Relaxed structures from a DFT study of the reaction GaCl3(g) → GaCl2* + Cl* (dissociative adsorption) at the two atoms of one dimer (bare Ge and bare Ge) on otherwise H-covered Ge(001)-2×1

They can include metastable forms and reference structures, such as a clean host or a free molecule. Learned potentials proposed many of the starting structures, and made any amorphous part.

A slab (Cl3GaGe112H46), relaxed in r2SCAN+rVV10 with the first 64 atoms held:
162
Lattice="16.001 0 0 0 16.001 0 0 0 27.5" pbc="T T F"
H 2 0.829 6
H 6 0.829 6
H 10.001 0.829 6
H 14.001 0.829 6
H 2 3.171 6
H 6 3.171 6
H 10.001 3.171 6
H 14.001 3.171 6
H 2 4.829 6
H 6 4.829 6
H 10.001 4.829 6
H 14.001 4.829 6
H 2 7.171 6
H 6 7.171 6
H 10.001 7.171 6
H 14.001 7.171 6
H 2 8.83 6
H 6 8.83 6
H 10.001 8.83 6
H 14.001 8.83 6
H 2 11.172 6
H 6 11.172 6
H 10.001 11.172 6
H 14.001 11.172 6
H 2 12.83 6
H 6 12.83 6
H 10.001 12.83 6
H 14.001 12.83 6
H 2 15.172 6
H 6 15.172 6
H 10.001 15.172 6
H 14.001 15.172 6
Ge 2 2 7
Ge 6 2 7
Ge 10.001 2 7
Ge 14.001 2 7
Ge 2 6 7
Ge 6 6 7
Ge 10.001 6 7
Ge 14.001 6 7
Ge 2 10.001 7
Ge 6 10.001 7
Ge 10.001 10.001 7
Ge 14.001 10.001 7
Ge 2 14.001 7
Ge 6 14.001 7
Ge 10.001 14.001 7
Ge 14.001 14.001 7
Ge 0 2 8.414
Ge 4 2 8.414
Ge 8.001 2 8.414
Ge 12.001 2 8.414
Ge 0 6 8.414
Ge 4 6 8.414
Ge 8.001 6 8.414
Ge 12.001 6 8.414
Ge 0 10.001 8.414
Ge 4 10.001 8.414
Ge 8.001 10.001 8.414
Ge 12.001 10.001 8.414
Ge 0 14.001 8.414
Ge 4 14.001 8.414
Ge 8.001 14.001 8.414
Ge 12.001 14.001 8.414
Ge 4.029 0 9.822
Ge 7.962 0 9.824
Ge 12.031 0 9.823
Ge 15.971 0 9.823
Ge 4.031 3.999 9.821
Ge 7.965 4.006 9.831
Ge 12.038 3.999 9.818
Ge 15.98 4 9.82
Ge 4.028 8 9.824
Ge 7.948 8.001 9.823
Ge 12.033 8 9.819
Ge 15.979 8.001 9.822
Ge 4.032 12.001 9.821
Ge 7.965 11.996 9.83
Ge 12.039 12.002 9.818
Ge 15.98 12.002 9.82
Ge 9.996 0 11.145
Ge 10.013 3.991 11.148
Ge 9.993 8 11.131
Ge 10.013 12.01 11.148
Ge 2 0 11.152
Ge 2.005 4.003 11.154
Ge 2.002 8 11.16
Ge 2.005 11.998 11.154
Ge 5.993 0 11.324
Ge 14 0 11.319
Ge 5.99 4.003 11.329
Ge 14.008 3.987 11.309
Ge 5.985 8.001 11.335
Ge 14.003 8.001 11.309
Ge 5.991 11.998 11.329
Ge 14.008 12.014 11.309
Ge 2.001 2.001 12.514
Ge 9.994 1.995 12.515
Ge 2.012 6 12.523
Ge 9.955 6.012 12.506
Ge 2.012 10.002 12.523
Ge 9.956 9.988 12.506
Ge 2.001 14 12.514
Ge 9.994 14.006 12.515
Ge 5.99 2 12.786
Ge 14.005 1.997 12.785
Ge 5.971 5.998 12.799
Ge 14.031 5.994 12.756
Ge 5.971 10.003 12.799
Ge 14.032 10.008 12.756
Ge 5.99 14.001 12.786
Ge 14.006 14.004 12.785
Ge 11.92 5.932 14.049
Ge 0.12 2.001 14.074
Ge 3.875 2.006 14.082
Ge 8.109 2.002 14.071
Ge 11.881 1.993 14.066
Ge 0.123 5.995 14.07
Ge 3.871 6.01 14.115
Ge 8.084 6.009 14.081
Ge 0.123 10.006 14.07
Ge 3.871 9.991 14.115
Ge 8.085 9.992 14.081
Ge 11.92 10.069 14.051
Ge 0.12 14.001 14.074
Ge 3.875 13.995 14.082
Ge 8.109 13.999 14.071
Ge 11.881 14.009 14.066
Ge 11.056 8.001 14.967
Ge 0.751 0 15.335
Ge 3.247 0 15.337
Ge 8.743 0 15.333
Ge 11.239 0.001 15.338
Ge 0.75 3.997 15.338
Ge 8.713 4.007 15.342
Ge 11.202 3.974 15.336
Ge 0.729 8.001 15.326
Ge 0.75 12.004 15.338
Ge 8.713 11.994 15.342
Ge 11.202 12.028 15.337
Ge 3.245 3.999 15.358
Ge 3.219 8.001 15.379
Ge 8.609 8 15.413
Ge 3.246 12.001 15.358
H 0.208 -0.001 16.773
H 3.778 0.001 16.779
H 8.21 -0.001 16.775
H 11.78 0.001 16.776
H 0.191 3.999 16.771
H 3.766 3.981 16.8
H 8.219 3.988 16.791
H 11.786 4.027 16.756
H 0.155 8 16.753
H 3.685 8.002 16.832
H 0.192 12 16.771
H 3.766 12.021 16.8
H 8.219 12.011 16.791
H 11.786 11.976 16.757
Cl 6.068 6.209 17.282
Cl 6.072 9.788 17.292
Ga 7.34 7.997 17.516
Cl 8.49 7.99 19.337

A slab (Cl3GaGe112H46), relaxed in r2SCAN+rVV10 with the first 64 atoms held:
162
Lattice="16.001 0 0 0 16.001 0 0 0 27.5" pbc="T T F"
H 2 0.829 6
H 6 0.829 6
H 10.001 0.829 6
H 14.001 0.829 6
H 2 3.171 6
H 6 3.171 6
H 10.001 3.171 6
H 14.001 3.171 6
H 2 4.829 6
H 6 4.829 6
H 10.001 4.829 6
H 14.001 4.829 6
H 2 7.171 6
H 6 7.171 6
H 10.001 7.171 6
H 14.001 7.171 6
H 2 8.83 6
H 6 8.83 6
H 10.001 8.83 6
H 14.001 8.83 6
H 2 11.172 6
H 6 11.172 6
H 10.001 11.172 6
H 14.001 11.172 6
H 2 12.83 6
H 6 12.83 6
H 10.001 12.83 6
H 14.001 12.83 6
H 2 15.172 6
H 6 15.172 6
H 10.001 15.172 6
H 14.001 15.172 6
Ge 2 2 7
Ge 6 2 7
Ge 10.001 2 7
Ge 14.001 2 7
Ge 2 6 7
Ge 6 6 7
Ge 10.001 6 7
Ge 14.001 6 7
Ge 2 10.001 7
Ge 6 10.001 7
Ge 10.001 10.001 7
Ge 14.001 10.001 7
Ge 2 14.001 7
Ge 6 14.001 7
Ge 10.001 14.001 7
Ge 14.001 14.001 7
Ge 0 2 8.414
Ge 4 2 8.414
Ge 8.001 2 8.414
Ge 12.001 2 8.414
Ge 0 6 8.414
Ge 4 6 8.414
Ge 8.001 6 8.414
Ge 12.001 6 8.414
Ge 0 10.001 8.414
Ge 4 10.001 8.414
Ge 8.001 10.001 8.414
Ge 12.001 10.001 8.414
Ge 0 14.001 8.414
Ge 4 14.001 8.414
Ge 8.001 14.001 8.414
Ge 12.001 14.001 8.414
Ge 4.032 0 9.824
Ge 7.969 0 9.823
Ge 12.032 0 9.824
Ge 15.971 0 9.823
Ge 4.028 4 9.822
Ge 7.965 4 9.82
Ge 12.034 4 9.822
Ge 15.972 3.999 9.821
Ge 4.029 8 9.823
Ge 7.967 8.001 9.822
Ge 12.035 8.001 9.823
Ge 15.972 8.001 9.822
Ge 4.029 12.001 9.821
Ge 7.966 12.001 9.821
Ge 12.033 12 9.822
Ge 15.972 12.002 9.821
Ge 10 -0.001 11.15
Ge 9.998 3.993 11.142
Ge 10 7.999 11.147
Ge 9.999 12.006 11.145
Ge 2 0.001 11.151
Ge 1.999 4.002 11.153
Ge 2 7.999 11.154
Ge 2 12.002 11.151
Ge 6.001 0 11.323
Ge 14.002 0.001 11.321
Ge 5.997 3.996 11.319
Ge 14.006 3.996 11.318
Ge 6 8 11.321
Ge 14.005 7.999 11.32
Ge 5.997 12.006 11.319
Ge 14.004 12.005 11.317
Ge 1.999 2.001 12.515
Ge 10.001 1.999 12.514
Ge 1.995 6.001 12.52
Ge 9.999 5.994 12.504
Ge 2.002 10.001 12.514
Ge 9.995 10.003 12.507
Ge 2 14.002 12.514
Ge 10 14.001 12.515
Ge 5.998 2 12.787
Ge 14.004 2 12.785
Ge 5.987 5.997 12.779
Ge 14.017 5.995 12.778
Ge 5.988 10.005 12.778
Ge 14.016 10.004 12.776
Ge 6 14.001 12.788
Ge 14.003 14.002 12.784
Ge 11.895 5.974 14.048
Ge 0.119 2.004 14.077
Ge 3.88 2.002 14.076
Ge 8.119 2 14.074
Ge 11.884 1.999 14.072
Ge 0.119 6.002 14.089
Ge 3.877 6 14.08
Ge 8.109 5.964 14.062
Ge 0.124 10.001 14.078
Ge 3.879 10.002 14.079
Ge 8.106 10.041 14.068
Ge 11.893 10.026 14.051
Ge 0.119 14.002 14.074
Ge 3.881 14.001 14.075
Ge 8.12 14.002 14.077
Ge 11.884 14 14.072
Ge 0.752 0.001 15.336
Ge 3.247 0.001 15.336
Ge 8.755 0.001 15.336
Ge 11.25 -0.001 15.335
Ge 0.748 4 15.347
Ge 3.245 4 15.341
Ge 8.761 3.99 15.347
Ge 11.255 3.996 15.341
Ge 0.755 8.004 15.346
Ge 3.251 8.002 15.341
Ge 8.765 8.002 15.264
Ge 11.274 7.993 15.278
Ge 0.752 12.003 15.337
Ge 3.247 12.003 15.339
Ge 11.256 12.006 15.346
Ge 8.762 12.013 15.354
H 0.214 -0.001 16.776
H 3.784 0.001 16.777
H 8.218 0.001 16.777
H 11.789 0 16.775
H 0.212 3.996 16.787
H 3.788 4 16.779
H 8.215 4.002 16.782
H 11.794 4.008 16.778
H 0.222 8.015 16.786
H 3.793 8.004 16.779
H 0.212 12.001 16.777
H 3.785 12.003 16.779
H 8.216 12 16.789
H 11.805 11.996 16.78
Cl 8.076 7.986 17.346
Ga 12.236 7.977 17.468
Cl 13.66 6.443 17.968
Cl 12.027 9.478 18.971

A slab (Cl3GaGe112H46), relaxed in r2SCAN+rVV10 with the first 64 atoms held:
162
Lattice="16.001 0 0 0 16.001 0 0 0 27.5" pbc="T T F"
H 2 0.829 6
H 6 0.829 6
H 10.001 0.829 6
H 14.001 0.829 6
H 2 3.171 6
H 6 3.171 6
H 10.001 3.171 6
H 14.001 3.171 6
H 2 4.829 6
H 6 4.829 6
H 10.001 4.829 6
H 14.001 4.829 6
H 2 7.171 6
H 6 7.171 6
H 10.001 7.171 6
H 14.001 7.171 6
H 2 8.83 6
H 6 8.83 6
H 10.001 8.83 6
H 14.001 8.83 6
H 2 11.172 6
H 6 11.172 6
H 10.001 11.172 6
H 14.001 11.172 6
H 2 12.83 6
H 6 12.83 6
H 10.001 12.83 6
H 14.001 12.83 6
H 2 15.172 6
H 6 15.172 6
H 10.001 15.172 6
H 14.001 15.172 6
Ge 2 2 7
Ge 6 2 7
Ge 10.001 2 7
Ge 14.001 2 7
Ge 2 6 7
Ge 6 6 7
Ge 10.001 6 7
Ge 14.001 6 7
Ge 2 10.001 7
Ge 6 10.001 7
Ge 10.001 10.001 7
Ge 14.001 10.001 7
Ge 2 14.001 7
Ge 6 14.001 7
Ge 10.001 14.001 7
Ge 14.001 14.001 7
Ge 0 2 8.414
Ge 4 2 8.414
Ge 8.001 2 8.414
Ge 12.001 2 8.414
Ge 0 6 8.414
Ge 4 6 8.414
Ge 8.001 6 8.414
Ge 12.001 6 8.414
Ge 0 10.001 8.414
Ge 4 10.001 8.414
Ge 8.001 10.001 8.414
Ge 12.001 10.001 8.414
Ge 0 14.001 8.414
Ge 4 14.001 8.414
Ge 8.001 14.001 8.414
Ge 12.001 14.001 8.414
Ge 4.033 0 9.824
Ge 7.967 0 9.822
Ge 12.032 0 9.823
Ge 15.971 0 9.821
Ge 4.027 3.998 9.819
Ge 7.967 4.001 9.821
Ge 12.034 4 9.821
Ge 15.972 4 9.82
Ge 4.031 8 9.823
Ge 7.973 8.001 9.826
Ge 12.033 8 9.826
Ge 15.97 8.001 9.823
Ge 4.027 12.002 9.819
Ge 7.967 12.001 9.821
Ge 12.034 12.001 9.821
Ge 15.971 12.002 9.82
Ge 2.001 0 11.149
Ge 9.998 0 11.146
Ge 1.999 4 11.15
Ge 10.001 3.995 11.144
Ge 1.999 12.002 11.15
Ge 10 12.006 11.145
Ge 2 8.001 11.15
Ge 10.003 8 11.161
Ge 6.002 0 11.325
Ge 14.003 0 11.317
Ge 5.994 3.991 11.314
Ge 14.005 3.996 11.316
Ge 6.002 8.001 11.321
Ge 14.003 8.001 11.323
Ge 5.994 12.01 11.314
Ge 14.005 12.005 11.316
Ge 2 2 12.513
Ge 10 1.998 12.51
Ge 2 6 12.512
Ge 10.009 5.992 12.519
Ge 2 10.002 12.512
Ge 10.008 10.009 12.519
Ge 2 14.002 12.513
Ge 10 14.003 12.51
Ge 6.001 2 12.789
Ge 14.003 1.998 12.78
Ge 5.98 5.99 12.771
Ge 14.013 5.993 12.777
Ge 5.98 10.011 12.771
Ge 14.012 10.008 12.777
Ge 6.001 14.001 12.789
Ge 14.003 14.003 12.779
Ge 0.118 2.001 14.072
Ge 3.88 2 14.074
Ge 8.124 2 14.077
Ge 11.884 1.998 14.062
Ge 8.094 5.934 14.059
Ge 0.121 5.999 14.074
Ge 3.875 5.998 14.078
Ge 11.905 5.974 14.076
Ge 0.122 10.003 14.073
Ge 3.875 10.003 14.077
Ge 11.905 10.028 14.076
Ge 8.093 10.067 14.06
Ge 0.118 14.002 14.072
Ge 3.88 14.001 14.074
Ge 8.124 14.002 14.077
Ge 11.884 14.004 14.063
Ge 8.839 8 15.13
Ge 0.751 0 15.334
Ge 3.246 0 15.335
Ge 8.761 0 15.335
Ge 11.256 0.001 15.327
Ge 0.749 3.999 15.337
Ge 3.244 3.997 15.339
Ge 0.748 8.001 15.335
Ge 3.245 8.001 15.338
Ge 11.329 8.001 15.318
Ge 0.749 12.003 15.336
Ge 3.244 12.004 15.338
Ge 8.776 3.981 15.363
Ge 11.27 3.984 15.352
Ge 8.776 12.021 15.364
Ge 11.27 12.018 15.352
H 0.214 0 16.775
H 3.783 0.001 16.776
H 8.225 -0.001 16.776
H 11.797 0.001 16.766
H 0.207 4.002 16.776
H 3.784 4 16.778
H 8.219 3.998 16.793
H 11.82 3.963 16.781
H 0.204 8.001 16.773
H 3.782 8.002 16.778
H 0.207 11.998 16.775
H 3.783 12.002 16.778
H 8.218 12.002 16.793
H 11.821 12.039 16.781
Cl 8.468 8.001 17.403
Ga 11.023 7.998 17.723
Cl 11.266 6.18 18.849
Cl 11.277 9.814 18.849
